Relaxed structures: Pnma Co2Si(100) on P21/m PbTi3O7(101)

2 cells of Co2Si(100) on 1 of PbTi3O7(101), with [010] along [010]; the film is strained by +4.1% and −4.3% in the plane and +0.3% along its normal. The learned potential PET-MAD placed the film on the substrate, for up to three pairs of terminations. DFT then relaxed up to 6 Å on each side of the interface, with the rest of the substrate held and the rest of the film rigid, and the same atoms of each slab alone.

The interface (40 Co, 56 O, 8 Pb, 20 Si and 24 Ti atoms), relaxed in r2SCAN+rVV10:
148
Lattice="3.8079 0 0 0 13.3567 0 0 0 48" pbc="T T F"
O 0.989 5.739 7.102
Pb 2.53 4.254 8.212
Ti 0.925 7.005 8.282
O 2.852 7.439 8.256
O 0.946 9.067 8.561
O 0.899 2.786 8.833
Ti 2.842 9.309 9.042
O 2.839 11.165 9.148
O 1.018 5.86 9.781
O 0.929 13.225 9.811
Ti 2.836 12.775 10.048
O 2.828 1.427 10.34
Ti 0.912 1.84 10.338
O 2.852 8.765 10.732
O 0.953 3.61 11.414
Ti 0.96 5.441 11.54
O 2.843 12.175 11.731
O 2.864 5.709 11.99
Pb 0.951 10.549 12.081
O 0.954 7.408 12.194
O 0.936 1.314 12.425
Ti 2.862 7.763 12.363
O 2.856 9.362 13.249
Ti 0.952 2.87 13.335
O 2.856 3.239 13.518
Pb 2.856 0.024 13.686
O 0.952 4.94 13.72
O 0.952 11.844 14.017
Ti 2.856 5.15 14.205
O 2.856 7.059 14.33
O 0.952 1.936 15.033
Ti 2.856 8.844 15.215
O 0.952 9.198 15.225
O 2.856 10.793 15.725
Ti 0.952 11.146 15.735
O 2.856 4.698 15.917
O 0.952 12.931 16.62
Ti 0.952 1.484 16.744
O 2.856 8.146 16.933
O 2.856 1.693 17.23
Pb 0.952 6.61 17.264
O 0.952 3.395 17.432
Ti 2.856 3.763 17.615
O 0.952 10.628 17.7
O 2.856 5.364 18.482
Ti 0.952 12.229 18.567
O 2.856 12.598 18.75
Pb 2.856 9.382 18.918
O 0.952 0.942 18.952
O 0.952 7.846 19.25
Ti 2.856 1.152 19.437
O 2.856 3.061 19.562
O 0.952 11.294 20.265
Ti 2.856 4.846 20.447
O 0.952 5.2 20.457
O 2.856 6.794 20.957
Ti 0.952 7.148 20.967
O 2.856 0.7 21.149
O 0.952 8.933 21.852
Ti 0.952 10.842 21.977
O 2.856 4.148 22.165
Pb 0.952 2.612 22.496
O 2.856 11.052 22.462
O 0.952 12.753 22.664
Ti 2.856 13.122 22.847
O 0.952 6.626 22.914
O 2.856 1.349 23.748
Ti 0.952 8.214 23.833
O 2.856 8.573 24.022
Pb 2.856 5.448 24.098
O 0.952 10.282 24.171
O 0.952 3.812 24.455
Ti 2.856 10.543 24.636
O 2.856 12.424 24.797
O 0.952 7.141 25.437
Ti 2.857 0.829 25.761
O 0.953 1.186 25.802
Ti 0.952 3.183 26.117
O 2.857 2.782 26.283
O 2.857 10.165 26.356
O 0.953 4.782 27.045
Ti 0.953 6.595 27.162
O 2.857 0.217 27.509
O 2.857 6.903 27.578
O 0.953 8.624 27.65
Ti 2.857 8.908 27.778
Pb 0.953 12.096 27.777
O 2.857 10.364 28.97
Co 2.858 0.251 29.454
Co 2.858 6.783 29.526
Si 2.858 4.654 30.121
Si 2.858 11.464 30.259
Si 0.954 1.216 30.437
Co 2.858 2.49 30.425
Co 2.858 9.056 30.398
Si 0.954 7.857 30.519
Co 0.954 5.658 30.893
Co 0.954 12.378 30.893
Co 0.954 3.353 31.438
Co 0.954 10.035 31.546
Co 2.858 0.405 31.834
Co 2.858 7.082 31.839
Co 2.858 4.729 32.462
Co 2.858 11.413 32.513
Si 2.858 2.504 32.702
Si 2.858 9.181 32.719
Si 0.954 5.84 33.109
Si 0.954 12.528 33.133
Co 0.954 1.384 33.228
Co 0.954 8.059 33.236
Co 0.954 3.708 33.88
Co 0.954 10.391 33.914
Co 2.858 6.614 34.231
Co 2.858 13.301 34.238
Co 2.858 2.275 34.935
Co 2.858 8.951 34.945
Si 2.858 4.5 35.055
Si 2.858 11.179 35.055
Si 0.954 1.163 35.516
Si 0.954 7.841 35.516
Co 0.954 5.609 35.651
Co 0.954 12.287 35.651
Co 0.954 3.289 36.315
Co 0.954 9.967 36.315
Co 2.857 0.344 36.637
Co 2.857 7.022 36.637
Co 2.861 4.707 37.342
Co 2.861 11.386 37.342
Si 2.858 2.485 37.367
Si 2.858 9.163 37.367
Si 0.956 5.841 37.894
Si 0.956 12.519 37.894
Co 0.953 1.392 37.994
Co 0.953 8.071 37.994
Co 0.957 3.711 38.694
Co 0.957 10.39 38.694
Co 2.859 6.662 39.095
Co 2.859 13.34 39.095
Co 2.858 2.289 39.592
Co 2.858 8.967 39.592
Si 2.86 4.473 40.125
Si 2.86 11.151 40.125
Co 0.955 5.651 40.214
Co 0.955 12.329 40.214
Si 0.954 1.185 40.273
Si 0.954 7.863 40.273
Co 0.954 3.344 40.907
Co 0.954 10.022 40.907

The slab of P21/m PbTi3O7(101) alone (56 O, 8 Pb and 24 Ti atoms), relaxed in r2SCAN+rVV10:
88
Lattice="3.8079 0 0 0 13.3567 0 0 0 35.84" pbc="T T F"
O 0.989 5.739 6.937
Pb 2.53 4.254 8.046
Ti 0.925 7.005 8.116
O 2.852 7.439 8.09
O 0.946 9.067 8.396
O 0.899 2.786 8.667
Ti 2.842 9.309 8.876
O 2.839 11.165 8.982
O 1.018 5.86 9.616
O 0.929 13.225 9.646
Ti 2.836 12.775 9.882
O 2.828 1.427 10.174
Ti 0.912 1.84 10.172
O 2.852 8.765 10.566
O 0.953 3.61 11.248
Ti 0.96 5.441 11.375
O 2.843 12.175 11.565
O 2.864 5.709 11.824
Pb 0.951 10.549 11.915
O 0.954 7.408 12.028
Ti 2.862 7.763 12.197
O 0.936 1.314 12.259
O 2.856 9.362 13.084
Ti 0.952 2.87 13.169
O 2.856 3.239 13.352
Pb 2.856 0.024 13.52
O 0.952 4.94 13.554
O 0.952 11.844 13.851
Ti 2.856 5.15 14.039
O 2.856 7.059 14.164
O 0.952 1.936 14.867
Ti 2.856 8.844 15.049
O 0.952 9.198 15.059
O 2.856 10.793 15.559
Ti 0.952 11.146 15.569
O 2.856 4.698 15.751
O 0.952 12.931 16.454
Ti 0.952 1.484 16.579
O 2.856 8.146 16.767
O 2.856 1.693 17.064
Pb 0.952 6.61 17.098
O 0.952 3.395 17.267
Ti 2.856 3.763 17.449
O 0.952 10.628 17.534
O 2.856 5.364 18.316
Ti 0.952 12.229 18.401
O 2.856 12.598 18.584
O 0.952 0.942 18.786
Pb 2.856 9.382 18.752
O 0.952 7.846 19.084
Ti 2.856 1.152 19.271
O 2.856 3.061 19.396
O 0.952 11.294 20.099
Ti 2.856 4.846 20.281
O 0.952 5.2 20.291
O 2.856 6.794 20.791
Ti 0.952 7.148 20.801
O 2.856 0.7 20.983
O 0.952 8.933 21.686
Ti 0.952 10.842 21.811
O 2.856 4.148 21.999
Pb 0.952 2.612 22.33
O 2.856 11.052 22.297
O 0.952 12.753 22.498
Ti 2.856 13.122 22.681
O 0.954 6.626 22.753
O 2.872 1.326 23.594
Ti 0.954 8.232 23.638
O 2.853 8.592 23.828
Pb 2.861 5.441 23.94
O 0.944 10.288 24.025
O 0.965 3.808 24.299
Ti 2.847 10.551 24.475
O 2.855 12.384 24.597
O 0.951 7.226 25.271
Ti 2.901 0.793 25.666
O 0.983 1.202 25.674
Ti 0.975 3.207 25.979
O 2.882 2.752 26.211
O 2.775 10.161 26.244
O 0.968 4.833 26.859
Ti 0.956 6.686 26.965
O 2.915 13.195 27.173
O 2.858 6.928 27.442
O 0.952 8.549 27.747
Ti 2.876 8.986 27.734
Pb 1.3 11.752 27.802
O 2.806 10.233 28.921

The strained slab of Pnma Co2Si(100) alone (40 Co and 20 Si atoms), relaxed in r2SCAN+rVV10:
60
Lattice="3.8079 0 0 0 13.3567 0 0 0 25.6" pbc="T T F"
Co 2.861 0.128 7.168
Co 2.861 6.806 7.168
Si 2.861 4.632 7.737
Si 2.861 11.31 7.736
Co 2.861 2.409 7.867
Co 2.861 9.088 7.869
Si 0.957 1.25 8.069
Si 0.957 7.927 8.068
Co 0.957 5.726 8.45
Co 0.957 12.404 8.449
Co 0.957 3.44 8.973
Co 0.957 10.118 8.972
Co 2.861 0.444 9.399
Co 2.861 7.122 9.399
Co 2.861 4.807 10.049
Co 2.861 11.485 10.048
Si 2.861 2.585 10.184
Si 2.861 9.263 10.185
Co 0.957 1.452 10.731
Si 0.957 5.906 10.679
Co 0.957 8.13 10.732
Si 0.957 12.584 10.678
Co 0.957 3.765 11.417
Co 0.957 10.443 11.416
Co 2.86 0.013 11.773
Co 2.86 6.692 11.773
Co 2.86 2.339 12.442
Co 2.86 9.018 12.442
Si 2.861 4.566 12.574
Si 2.861 11.244 12.574
Si 0.956 1.228 13.036
Si 0.956 7.907 13.036
Co 0.957 5.675 13.171
Co 0.957 12.353 13.171
Co 0.957 3.354 13.835
Co 0.957 10.033 13.835
Co 2.86 0.409 14.156
Co 2.86 7.088 14.156
Si 2.86 2.551 14.887
Co 2.864 4.773 14.861
Si 2.86 9.229 14.887
Co 2.864 11.451 14.861
Si 0.959 5.907 15.414
Si 0.959 12.585 15.414
Co 0.955 1.458 15.514
Co 0.955 8.136 15.514
Co 0.959 3.777 16.214
Co 0.959 10.455 16.214
Co 2.862 0.049 16.615
Co 2.862 6.728 16.615
Co 2.861 2.354 17.112
Co 2.861 9.033 17.112
Si 2.863 4.538 17.645
Si 2.863 11.217 17.645
Co 0.958 5.717 17.734
Co 0.958 12.395 17.734
Si 0.957 1.251 17.792
Si 0.957 7.929 17.792
Co 0.957 3.409 18.427
Co 0.957 10.088 18.427

The interface (40 Co, 56 O, 8 Pb, 20 Si and 24 Ti atoms), relaxed in r2SCAN+rVV10:
148
Lattice="3.8079 0 0 0 13.3567 0 0 0 48" pbc="T T F"
O 0.989 5.739 7.388
Pb 2.53 4.254 8.497
O 2.852 7.439 8.541
Ti 0.925 7.005 8.568
O 0.946 9.067 8.847
O 0.899 2.786 9.118
Ti 2.842 9.309 9.327
O 2.839 11.165 9.433
O 1.018 5.86 10.067
O 0.929 13.225 10.097
Ti 2.836 12.775 10.334
O 2.828 1.427 10.625
Ti 0.912 1.84 10.623
O 2.852 8.765 11.018
O 0.953 3.61 11.699
Ti 0.96 5.441 11.826
O 2.843 12.175 12.017
O 2.864 5.709 12.275
Pb 0.951 10.549 12.366
O 0.954 7.408 12.48
Ti 2.862 7.763 12.648
O 0.936 1.314 12.71
O 2.856 9.362 13.535
Ti 0.952 2.87 13.62
O 2.856 3.239 13.803
Pb 2.856 0.024 13.972
O 0.952 4.94 14.005
O 0.952 11.844 14.303
Ti 2.856 5.15 14.491
O 2.856 7.059 14.615
O 0.952 1.936 15.319
Ti 2.856 8.844 15.5
O 0.952 9.198 15.51
O 2.856 10.793 16.011
Ti 0.952 11.146 16.021
O 2.856 4.698 16.202
O 0.952 12.931 16.905
Ti 0.952 1.484 17.03
O 2.856 8.146 17.218
O 2.856 1.693 17.516
Pb 0.952 6.61 17.549
O 0.952 3.395 17.718
Ti 2.856 3.763 17.901
O 0.952 10.628 17.986
O 2.856 5.364 18.767
Ti 0.952 12.229 18.852
O 2.856 12.598 19.035
O 0.952 0.942 19.237
Pb 2.856 9.382 19.204
O 0.952 7.846 19.535
Ti 2.856 1.152 19.723
O 2.856 3.061 19.847
O 0.952 11.294 20.551
Ti 2.856 4.846 20.732
O 0.952 5.2 20.742
O 2.856 6.794 21.243
Ti 0.952 7.148 21.253
O 2.856 0.7 21.434
O 0.952 8.933 22.138
Ti 0.952 10.842 22.262
O 2.856 4.148 22.45
O 2.856 11.052 22.748
Pb 0.952 2.612 22.781
O 0.952 12.753 22.95
Ti 2.856 13.122 23.133
O 0.953 6.608 23.206
O 2.858 1.383 24
Ti 0.952 8.191 24.142
O 2.856 8.55 24.195
Pb 2.857 5.491 24.384
O 0.95 10.274 24.437
O 0.955 3.873 24.811
Ti 2.855 10.474 24.886
O 2.861 12.435 25.088
O 0.948 7.187 25.765
Ti 2.869 0.926 25.959
O 0.96 1.273 26.025
Ti 0.957 3.233 26.463
O 2.827 9.862 26.508
O 2.861 2.84 26.58
Ti 0.94 6.661 27.534
Pb 1.02 12.086 27.514
O 0.939 4.746 27.606
O 2.867 0.282 27.696
O 2.846 7.02 27.737
O 0.95 8.658 28.27
Ti 2.857 9.125 28.331
O 2.922 10.908 28.722
Co 2.785 0.671 29.514
Co 0.901 4.394 29.578
Co 2.811 6.698 29.57
Co 0.618 11.007 29.925
Si 2.797 3.073 30.233
Co 0.932 8.514 30.199
Co 0.892 1.952 30.535
Si 0.857 13.112 30.609
Si 0.904 6.304 30.717
Si 2.773 9.657 31.091
Co 2.803 5.091 31.279
Co 2.711 11.955 31.306
Co 2.788 0.974 31.849
Co 2.804 7.523 31.838
Co 0.894 3.814 32.068
Co 0.885 10.47 32.207
Si 0.882 1.734 32.943
Co 0.889 6.118 32.933
Co 0.869 12.843 32.89
Si 0.891 8.342 32.962
Si 2.792 5.004 33.502
Si 2.777 11.708 33.508
Co 2.788 2.797 33.585
Co 2.793 9.453 33.562
Co 2.783 0.486 34.273
Co 2.787 7.141 34.278
Co 0.885 4.208 34.556
Co 0.878 10.901 34.579
Co 0.879 1.89 35.267
Co 0.879 8.568 35.267
Si 0.88 6.337 35.402
Si 0.88 13.015 35.402
Si 2.784 2.998 35.84
Si 2.784 9.677 35.84
Co 2.784 5.23 36.019
Co 2.784 11.909 36.019
Co 2.784 0.859 36.678
Co 2.784 7.537 36.678
Co 0.88 3.845 36.946
Co 0.88 10.523 36.946
Si 0.879 1.703 37.635
Si 0.879 8.381 37.635
Co 0.882 6.143 37.725
Co 0.882 12.821 37.725
Co 2.783 2.804 38.249
Co 2.783 9.482 38.249
Si 2.786 5.067 38.331
Si 2.786 11.746 38.331
Co 2.785 0.524 39.179
Co 2.785 7.203 39.179
Co 0.88 4.121 39.378
Co 0.88 10.8 39.378
Co 0.883 1.847 39.826
Co 0.883 8.525 39.826
Si 0.881 6.273 40.159
Si 0.881 12.951 40.159
Si 2.787 2.919 40.483
Si 2.787 9.597 40.483
Co 2.784 5.134 40.657
Co 2.784 11.812 40.657

The strained slab of Pnma Co2Si(100) alone (40 Co and 20 Si atoms), relaxed in r2SCAN+rVV10:
60
Lattice="3.8079 0 0 0 13.3567 0 0 0 24" pbc="T T F"
Co 2.78 0.604 6.486
Co 2.78 7.282 6.486
Co 0.876 3.982 6.642
Co 0.876 10.661 6.642
Si 0.876 6.164 7.152
Si 0.876 12.842 7.152
Si 2.78 2.898 7.33
Si 2.78 9.576 7.33
Co 0.876 1.706 7.581
Co 0.876 8.384 7.581
Co 2.78 5.139 7.924
Co 2.78 11.818 7.924
Co 2.78 0.844 8.741
Co 2.78 7.522 8.741
Co 0.876 3.754 8.939
Co 0.876 10.433 8.939
Co 0.876 6.112 9.551
Co 0.876 12.79 9.551
Si 0.876 1.657 9.86
Si 0.876 8.335 9.86
Si 2.779 4.996 10.169
Si 2.779 11.674 10.169
Co 2.779 2.783 10.395
Co 2.779 9.461 10.395
Co 2.78 0.419 11.072
Co 2.78 7.097 11.072
Co 0.875 4.254 11.34
Co 0.875 10.932 11.34
Co 0.874 1.895 12.075
Co 0.874 8.574 12.075
Si 0.876 6.342 12.21
Si 0.876 13.02 12.21
Si 2.78 3.003 12.648
Si 2.78 9.682 12.648
Co 2.779 5.236 12.827
Co 2.779 11.914 12.827
Co 2.779 0.864 13.486
Co 2.779 7.543 13.486
Co 0.876 3.85 13.754
Co 0.876 10.529 13.754
Si 0.874 1.708 14.443
Si 0.874 8.387 14.443
Co 0.877 6.148 14.533
Co 0.877 12.826 14.533
Co 2.778 2.809 15.057
Si 2.781 5.072 15.139
Co 2.778 9.487 15.057
Si 2.781 11.751 15.139
Co 2.781 0.529 15.987
Co 2.781 7.208 15.987
Co 0.875 4.126 16.186
Co 0.875 10.805 16.186
Co 0.878 1.852 16.634
Co 0.878 8.53 16.634
Si 0.877 6.278 16.967
Si 0.877 12.956 16.967
Si 2.783 2.924 17.291
Si 2.783 9.602 17.291
Co 2.78 5.139 17.465
Co 2.78 11.818 17.465

The interface (40 Co, 56 O, 8 Pb, 20 Si and 24 Ti atoms), relaxed in r2SCAN+rVV10:
148
Lattice="3.8079 0 0 0 13.3567 0 0 0 48" pbc="T T F"
O 0.989 5.739 6.977
Pb 2.53 4.254 8.086
O 2.852 7.439 8.13
Ti 0.925 7.005 8.157
O 0.946 9.067 8.436
O 0.899 2.786 8.707
Ti 2.842 9.309 8.916
O 2.839 11.165 9.022
O 1.018 5.86 9.656
O 0.929 13.225 9.686
Ti 2.836 12.775 9.922
O 2.828 1.427 10.214
Ti 0.912 1.84 10.212
O 2.852 8.765 10.606
O 0.953 3.61 11.288
Ti 0.96 5.441 11.415
O 2.843 12.175 11.606
O 2.864 5.709 11.864
Pb 0.951 10.549 11.955
O 0.954 7.408 12.069
Ti 2.862 7.763 12.237
O 0.936 1.314 12.299
O 2.856 9.362 13.124
Ti 0.952 2.87 13.209
O 2.856 3.239 13.392
Pb 2.856 0.024 13.56
O 0.952 4.94 13.594
O 0.952 11.844 13.892
Ti 2.856 5.15 14.08
O 2.856 7.059 14.204
O 0.952 1.936 14.907
Ti 2.856 8.844 15.089
O 0.952 9.198 15.099
O 2.856 10.793 15.599
Ti 0.952 11.146 15.609
O 2.856 4.698 15.791
O 0.952 12.931 16.494
Ti 0.952 1.484 16.619
O 2.856 8.146 16.807
O 2.856 1.693 17.105
Pb 0.952 6.61 17.138
O 0.952 3.395 17.307
Ti 2.856 3.763 17.489
O 0.952 10.628 17.575
O 2.856 5.364 18.356
Ti 0.952 12.229 18.441
O 2.856 12.598 18.624
O 0.952 0.942 18.826
Pb 2.856 9.382 18.792
O 0.952 7.846 19.124
Ti 2.856 1.152 19.312
O 2.856 3.061 19.436
O 0.952 11.294 20.139
Ti 2.856 4.846 20.321
O 0.952 5.2 20.331
O 2.856 6.794 20.831
Ti 0.952 7.148 20.841
O 2.856 0.7 21.023
O 0.952 8.933 21.726
Ti 0.952 10.842 21.851
O 2.856 4.148 22.039
O 2.856 11.052 22.337
Pb 0.952 2.612 22.37
O 0.952 12.753 22.539
Ti 2.856 13.122 22.722
O 0.951 6.637 22.801
O 2.849 1.352 23.595
Ti 0.952 8.259 23.68
O 2.855 8.62 23.847
Pb 2.854 5.473 23.956
O 0.952 10.3 24.098
O 0.947 3.846 24.322
Ti 2.856 10.545 24.582
O 2.857 12.391 24.654
O 0.95 7.296 25.329
Ti 2.848 0.865 25.623
O 0.942 1.269 25.641
Ti 0.945 3.229 25.989
O 2.848 2.829 26.19
O 2.862 9.969 26.321
O 0.943 4.866 26.908
Ti 0.942 6.666 26.996
O 2.834 0.071 27.195
O 2.85 7.046 27.312
Ti 2.88 8.943 27.829
O 0.951 8.462 28.104
Pb 0.957 12.476 28.181
O 2.459 10.439 29.017
Co 1.23 7.724 29.911
Co 1.317 1.068 30.128
Si 1.294 3.306 30.237
Si 1.458 9.888 30.312
Si 3.14 6.669 30.513
Co 3.425 11.013 30.73
Si 3.235 13.334 30.685
Co 3.191 4.42 30.856
Co 3.219 2.152 31.37
Co 3.194 8.767 31.444
Co 1.27 5.804 31.565
Co 1.366 12.433 31.675
Si 1.309 7.892 32.449
Si 1.323 1.248 32.469
Co 1.308 3.5 32.482
Co 1.285 10.152 32.511
Si 3.209 4.607 33.046
Si 3.199 11.291 32.984
Co 3.235 0.174 33.09
Co 3.205 6.83 33.06
Co 3.209 2.476 33.807
Co 3.192 9.148 33.828
Co 1.304 5.441 34.078
Co 1.304 12.111 34.097
Co 1.303 1.08 34.764
Co 1.298 7.748 34.758
Si 1.303 3.306 34.928
Si 1.298 9.973 34.932
Si 3.206 6.643 35.369
Si 3.206 13.322 35.369
Co 3.206 4.411 35.503
Co 3.206 11.09 35.503
Co 3.207 2.066 36.216
Co 3.207 8.744 36.216
Co 1.301 5.873 36.483
Co 1.301 12.552 36.483
Co 1.304 3.51 37.159
Co 1.304 10.189 37.159
Si 1.302 1.293 37.358
Si 1.302 7.971 37.358
Si 3.208 4.648 37.698
Si 3.208 11.327 37.698
Co 3.205 0.193 38.019
Co 3.205 6.871 38.019
Co 3.208 2.563 38.612
Co 3.208 9.241 38.612
Co 1.304 5.425 38.811
Co 1.304 12.104 38.811
Co 1.302 1.137 39.619
Co 1.302 7.815 39.619
Co 3.207 4.601 40.008
Co 3.207 11.279 40.008
Si 1.304 3.365 40.138
Si 1.304 10.044 40.138
Si 3.206 0.15 40.384
Si 3.206 6.829 40.384
Co 3.207 2.326 40.897
Co 3.207 9.005 40.897
Co 1.302 5.672 41.035
Co 1.302 12.35 41.035

The strained slab of Pnma Co2Si(100) alone (40 Co and 20 Si atoms), relaxed in r2SCAN+rVV10:
60
Lattice="3.8079 0 0 0 13.3567 0 0 0 24" pbc="T T F"
Co 1.287 1.113 6.54
Co 1.287 7.791 6.54
Si 1.287 3.32 6.696
Si 1.287 9.998 6.696
Si 3.191 6.647 6.996
Si 3.191 13.326 6.996
Co 3.191 4.398 7.33
Co 3.191 11.077 7.33
Co 3.191 2.132 7.805
Co 3.191 8.811 7.805
Co 1.287 5.741 8.028
Co 1.287 12.419 8.028
Si 1.287 1.213 8.852
Co 1.287 3.467 8.941
Si 1.287 7.891 8.852
Co 1.287 10.146 8.941
Co 3.191 0.146 9.472
Si 3.191 4.59 9.508
Co 3.191 6.824 9.472
Si 3.191 11.269 9.508
Co 3.191 2.442 10.235
Co 3.191 9.121 10.235
Co 1.287 5.43 10.511
Co 1.287 12.108 10.511
Co 1.287 1.059 11.169
Co 1.287 7.738 11.169
Si 1.287 3.282 11.357
Si 1.287 9.96 11.357
Si 3.191 6.628 11.789
Si 3.191 13.307 11.789
Co 3.191 4.396 11.924
Co 3.191 11.075 11.924
Co 3.192 2.051 12.636
Co 3.192 8.729 12.636
Co 1.286 5.859 12.904
Co 1.286 12.537 12.904
Co 1.289 3.495 13.58
Co 1.289 10.174 13.58
Si 1.288 1.278 13.778
Si 1.288 7.956 13.778
Si 3.193 4.633 14.119
Si 3.193 11.312 14.119
Co 3.191 0.178 14.439
Co 3.191 6.856 14.439
Co 3.193 2.548 15.032
Co 3.193 9.226 15.032
Co 1.29 5.41 15.232
Co 1.29 12.089 15.232
Co 1.287 1.122 16.039
Co 1.287 7.8 16.039
Co 3.192 4.586 16.429
Co 3.192 11.264 16.429
Si 1.289 3.35 16.558
Si 1.289 10.029 16.558
Si 3.191 0.136 16.804
Si 3.191 6.814 16.804
Co 3.193 2.312 17.317
Co 3.193 8.99 17.317
Co 1.287 5.657 17.455
Co 1.287 12.335 17.455
